Relaxed structures: CaLaSi2

In CaLaSi2, every Ca atom was replaced by Sc or Y. Each began in the structure of CaLaSi2, and the atoms and the lattice relaxed within its symmetry.

CaLaSi2 (Amm2), relaxed in PBEsol (our DFT code):
{"group": "Amm2", "cell": {"a": 3.9, "b": 4.488, "c": 10.898}, "sites": [["Ca", "2a", 0, 0, 0.0025], ["La", "2b", 0.5, 0, 0.7214], ["Si", "2a", 0, 0, 0.2956], ["Si", "2b", 0.5, 0, 0.4335]]}

CaLaSi2 (Amm2), relaxed in BLYP (VASP):
{"group": "Amm2", "cell": {"a": 4.007, "b": 4.625, "c": 11.162}, "sites": [["Ca", "2a", 0, 0, 0.0011], ["La", "2b", 0.5, 0, 0.7219], ["Si", "2a", 0, 0, 0.2949], ["Si", "2b", 0.5, 0, 0.435]]}

CaLaSi2 (Amm2), relaxed in SCAN (VASP):
{"group": "Amm2", "cell": {"a": 3.928, "b": 4.549, "c": 10.993}, "sites": [["Ca", "2a", 0, 0, 0.0014], ["La", "2b", 0.5, 0, 0.722], ["Si", "2a", 0, 0, 0.2964], ["Si", "2b", 0.5, 0, 0.4332]]}

CaLaSi2 (Amm2), relaxed in TM (VASP):
{"group": "Amm2", "cell": {"a": 3.91, "b": 4.498, "c": 10.924}, "sites": [["Ca", "2a", 0, 0, 0.0025], ["La", "2b", 0.5, 0, 0.7216], ["Si", "2a", 0, 0, 0.2962], ["Si", "2b", 0.5, 0, 0.4327]]}

CaLaSi2 (Amm2), relaxed in HSE06 (our DFT code):
{"group": "Amm2", "cell": {"a": 3.935, "b": 4.545, "c": 10.993}, "sites": [["Ca", "2a", 0, 0, 0.0019], ["La", "2b", 0.5, 0, 0.7223], ["Si", "2a", 0, 0, 0.2958], ["Si", "2b", 0.5, 0, 0.4329]]}

CaLaSi2 (Amm2), relaxed in HSE12 (our DFT code):
{"group": "Amm2", "cell": {"a": 3.933, "b": 4.547, "c": 10.985}, "sites": [["Ca", "2a", 0, 0, 0.0017], ["La", "2b", 0.5, 0, 0.7225], ["Si", "2a", 0, 0, 0.2959], ["Si", "2b", 0.5, 0, 0.4329]]}

CaLaSi2 (Amm2), relaxed in LDA (CP2K):
{"group": "Amm2", "cell": {"a": 3.875, "b": 4.473, "c": 10.855}, "sites": [["Ca", "2a", 0, 0, 0.003], ["La", "2b", 0.5, 0, 0.7205], ["Si", "2a", 0, 0, 0.2959], ["Si", "2b", 0.5, 0, 0.4335]]}

ScLaSi2 (Amm2), relaxed in PBEsol (our DFT code):
{"group": "Amm2", "cell": {"a": 3.804, "b": 4.238, "c": 10.727}, "sites": [["La", "2b", 0.5, 0, 0.7187], ["Sc", "2a", 0, 0, 0.9931], ["Si", "2a", 0, 0, 0.2994], ["Si", "2b", 0.5, 0, 0.4418]]}

ScLaSi2 (Amm2), relaxed in BLYP (VASP):
{"group": "Amm2", "cell": {"a": 3.897, "b": 4.338, "c": 11.118}, "sites": [["La", "2b", 0.5, 0, 0.7184], ["Sc", "2a", 0, 0, 0.9879], ["Si", "2a", 0, 0, 0.3019], ["Si", "2b", 0.5, 0, 0.4447]]}

ScLaSi2 (Amm2), relaxed in SCAN (VASP):
{"group": "Amm2", "cell": {"a": 3.823, "b": 4.296, "c": 10.8}, "sites": [["La", "2b", 0.5, 0, 0.7185], ["Sc", "2a", 0, 0, 0.9934], ["Si", "2a", 0, 0, 0.2999], ["Si", "2b", 0.5, 0, 0.4412]]}

ScLaSi2 (Amm2), relaxed in TM (VASP):
{"group": "Amm2", "cell": {"a": 3.81, "b": 4.251, "c": 10.74}, "sites": [["La", "2b", 0.5, 0, 0.7187], ["Sc", "2a", 0, 0, 0.9936], ["Si", "2a", 0, 0, 0.2999], ["Si", "2b", 0.5, 0, 0.4409]]}

ScLaSi2 (Amm2), relaxed in HSE06 (our DFT code):
{"group": "Amm2", "cell": {"a": 3.831, "b": 4.281, "c": 10.8}, "sites": [["La", "2b", 0.5, 0, 0.7193], ["Sc", "2a", 0, 0, 0.9914], ["Si", "2a", 0, 0, 0.2997], ["Si", "2b", 0.5, 0, 0.4427]]}

ScLaSi2 (Amm2), relaxed in HSE12 (our DFT code):
{"group": "Amm2", "cell": {"a": 3.831, "b": 4.276, "c": 10.794}, "sites": [["La", "2b", 0.5, 0, 0.7193], ["Sc", "2a", 0, 0, 0.9908], ["Si", "2a", 0, 0, 0.3], ["Si", "2b", 0.5, 0, 0.443]]}

ScLaSi2 (Amm2), relaxed in LDA (CP2K):
{"group": "Amm2", "cell": {"a": 3.781, "b": 4.212, "c": 10.706}, "sites": [["La", "2b", 0.5, 0, 0.7178], ["Sc", "2a", 0, 0, 0.9926], ["Si", "2a", 0, 0, 0.3005], ["Si", "2b", 0.5, 0, 0.442]]}

YLaSi2 (Amm2), relaxed in PBEsol (our DFT code):
{"group": "Amm2", "cell": {"a": 3.872, "b": 4.392, "c": 10.846}, "sites": [["La", "2b", 0.5, 0, 0.7204], ["Si", "2a", 0, 0, 0.2947], ["Si", "2b", 0.5, 0, 0.4378], ["Y", "2a", 0, 0, 0.0001]]}

YLaSi2 (Amm2), relaxed in BLYP (VASP):
{"group": "Amm2", "cell": {"a": 3.984, "b": 4.514, "c": 11.123}, "sites": [["La", "2b", 0.5, 0, 0.7204], ["Si", "2a", 0, 0, 0.2938], ["Si", "2b", 0.5, 0, 0.4404], ["Y", "2a", 0, 0, 0.9985]]}

YLaSi2 (Amm2), relaxed in SCAN (VASP):
{"group": "Amm2", "cell": {"a": 3.901, "b": 4.447, "c": 10.936}, "sites": [["La", "2b", 0.5, 0, 0.7205], ["Si", "2a", 0, 0, 0.2952], ["Si", "2b", 0.5, 0, 0.4375], ["Y", "2a", 0, 0, 0.9998]]}

YLaSi2 (Amm2), relaxed in TM (VASP):
{"group": "Amm2", "cell": {"a": 3.883, "b": 4.401, "c": 10.877}, "sites": [["La", "2b", 0.5, 0, 0.7204], ["Si", "2a", 0, 0, 0.2954], ["Si", "2b", 0.5, 0, 0.4369], ["Y", "2a", 0, 0, 0.0003]]}

YLaSi2 (Amm2), relaxed in HSE06 (our DFT code):
{"group": "Amm2", "cell": {"a": 3.905, "b": 4.457, "c": 10.9}, "sites": [["La", "2b", 0.5, 0, 0.7215], ["Si", "2a", 0, 0, 0.2938], ["Si", "2b", 0.5, 0, 0.4381], ["Y", "2a", 0, 0, 0.9996]]}

YLaSi2 (Amm2), relaxed in HSE12 (our DFT code):
{"group": "Amm2", "cell": {"a": 3.901, "b": 4.46, "c": 10.89}, "sites": [["La", "2b", 0.5, 0, 0.7216], ["Si", "2a", 0, 0, 0.2937], ["Si", "2b", 0.5, 0, 0.4381], ["Y", "2a", 0, 0, 0.9996]]}

YLaSi2 (Amm2), relaxed in LDA (CP2K):
{"group": "Amm2", "cell": {"a": 3.848, "b": 4.367, "c": 10.807}, "sites": [["La", "2b", 0.5, 0, 0.7196], ["Si", "2a", 0, 0, 0.2952], ["Si", "2b", 0.5, 0, 0.4381], ["Y", "2a", 0, 0, 0.0001]]}

YLaSi2 (Amm2), held on the lattice of CaLaSi2, relaxed in r2SCAN (our DFT code):
{"group": "Amm2", "cell": {"a": 3.942, "b": 4.554, "c": 11.013}, "sites": [["La", "2b", 0.5, 0, 0.7215], ["Si", "2a", 0, 0, 0.2946], ["Si", "2b", 0.5, 0, 0.438], ["Y", "2a", 0, 0, 0.9989]]}

YLaSi2 (Amm2), held on the lattice of CaLaSi2, relaxed in PBEsol (our DFT code):
{"group": "Amm2", "cell": {"a": 3.9, "b": 4.488, "c": 10.898}, "sites": [["La", "2b", 0.5, 0, 0.7215], ["Si", "2a", 0, 0, 0.294], ["Si", "2b", 0.5, 0, 0.438], ["Y", "2a", 0, 0, 0.9995]]}

YLaSi2 (Amm2), held on the lattice of CaLaSi2, relaxed in BLYP (VASP):
{"group": "Amm2", "cell": {"a": 4.006, "b": 4.626, "c": 11.162}, "sites": [["La", "2b", 0.5, 0, 0.7216], ["Si", "2a", 0, 0, 0.2928], ["Si", "2b", 0.5, 0, 0.4405], ["Y", "2a", 0, 0, 0.9981]]}

YLaSi2 (Amm2), held on the lattice of CaLaSi2, relaxed in SCAN (VASP):
{"group": "Amm2", "cell": {"a": 3.928, "b": 4.548, "c": 10.995}, "sites": [["La", "2b", 0.5, 0, 0.7215], ["Si", "2a", 0, 0, 0.2945], ["Si", "2b", 0.5, 0, 0.4377], ["Y", "2a", 0, 0, 0.9994]]}

YLaSi2 (Amm2), held on the lattice of CaLaSi2, relaxed in TM (VASP):
{"group": "Amm2", "cell": {"a": 3.91, "b": 4.498, "c": 10.927}, "sites": [["La", "2b", 0.5, 0, 0.7214], ["Si", "2a", 0, 0, 0.2948], ["Si", "2b", 0.5, 0, 0.4371], ["Y", "2a", 0, 0, 0.9997]]}

YLaSi2 (Amm2), held on the lattice of CaLaSi2, relaxed in HSE06 (our DFT code):
{"group": "Amm2", "cell": {"a": 3.935, "b": 4.545, "c": 10.993}, "sites": [["La", "2b", 0.5, 0, 0.7222], ["Si", "2a", 0, 0, 0.2936], ["Si", "2b", 0.5, 0, 0.4381], ["Y", "2a", 0, 0, 0.9991]]}

YLaSi2 (Amm2), held on the lattice of CaLaSi2, relaxed in HSE12 (our DFT code):
{"group": "Amm2", "cell": {"a": 3.933, "b": 4.546, "c": 10.985}, "sites": [["La", "2b", 0.5, 0, 0.7222], ["Si", "2a", 0, 0, 0.2935], ["Si", "2b", 0.5, 0, 0.4381], ["Y", "2a", 0, 0, 0.9991]]}

YLaSi2 (Amm2), held on the lattice of CaLaSi2, relaxed in LDA (CP2K):
{"group": "Amm2", "cell": {"a": 3.875, "b": 4.473, "c": 10.855}, "sites": [["La", "2b", 0.5, 0, 0.7208], ["Si", "2a", 0, 0, 0.2944], ["Si", "2b", 0.5, 0, 0.4384], ["Y", "2a", 0, 0, 0.9995]]}
